Relaxed point defects in Hf2Al4C5 (R-3m)

Each is one defect in a periodic cell, named by the atoms that it adds and removes. Nearby atoms may have rearranged, and its site needn't be the most stable one. Unless it was free, the lattice is the bulk crystal's, which may come from another functional.

One interstitial Br atom (Al28BrC35Hf14), relaxed in r2SCAN with the lattice free:
78
Lattice="-8.3469 -2.8998 -0.0048 6.6968 -5.8556 -0.0113 25.0718 -4.9008 13.709" pbc="T T T"
Hf 4.959 -6.851 1.218
Hf -0.009 -3.911 1.217
Hf 3.344 -3.861 1.227
Hf -1.665 -6.924 1.258
Hf -3.106 -4.205 1.319
Hf 1.601 -6.516 1.363
Hf 1.421 -1.121 1.402
C 3.447 -8.325 2.554
C 6.64 -7.834 2.705
C -1.623 -4.96 2.712
C 8.36 -4.934 2.667
C 1.599 -4.795 2.699
C 5.012 -4.842 2.692
C 3.3 -2.014 2.671
C 3.223 -7.162 3.001
Al 8.333 -8.805 3.615
Al 9.835 -6.037 3.621
Al 6.6 -5.837 3.627
Al 5.008 -2.973 3.634
Al 8.314 -3.006 3.646
Al 5.218 -8.969 3.658
Al 3.321 -5.415 3.735
C 8.345 -8.791 5.546
C 10.015 -5.88 5.523
C 13.354 -5.886 5.544
C 11.69 -8.803 5.55
C 6.667 -5.867 5.554
C 3.329 -5.803 5.609
C 8.326 -2.959 5.57
Al 11.681 -4.872 5.844
Al 6.682 -7.797 5.895
Al 10.026 -7.824 5.892
Al 13.353 -7.833 5.914
Al 16.67 -7.825 5.932
Al 5.026 -4.872 5.948
Al 8.341 -4.898 5.893
Al 11.683 -8.802 7.741
Al 15.018 -8.824 7.733
Al 18.375 -8.804 7.733
Al 6.673 -5.871 7.744
Al 10.021 -5.877 7.697
Al 13.345 -5.877 7.717
Al 16.697 -5.891 7.733
C 15.046 -10.761 8.033
C 10.02 -7.814 8.039
C 13.355 -7.82 8.041
C 16.688 -7.833 8.047
C 11.681 -4.893 8.03
C 15.025 -4.912 8.043
C 20.053 -7.837 8.071
Al 15.072 -10.807 9.959
Al 18.325 -10.763 9.95
Al 16.685 -7.877 9.965
Al 13.333 -7.795 9.962
Al 20.044 -7.846 10.01
Al 15.064 -4.916 9.966
Al 18.387 -4.877 9.972
C 20.05 -11.745 10.858
C 15.039 -8.801 10.858
C 18.375 -8.808 10.911
C 21.714 -8.824 10.908
C 25.063 -8.835 10.875
C 16.691 -5.898 10.87
C 20.034 -5.897 10.921
Hf 20.056 -10.015 12.148
Hf 18.18 -6.763 12.163
Hf 21.911 -6.77 12.152
Hf 21.721 -12.719 12.327
Hf 23.384 -9.754 12.312
Hf 26.706 -9.84 12.307
Hf 25.1 -6.894 12.333
C 21.709 -10.827 13.585
C 25.081 -10.762 13.637
C 28.394 -10.805 13.643
C 23.382 -7.872 13.607
C 16.703 -7.836 13.646
C 26.721 -7.835 13.627
Br 20.071 -7.832 13.702
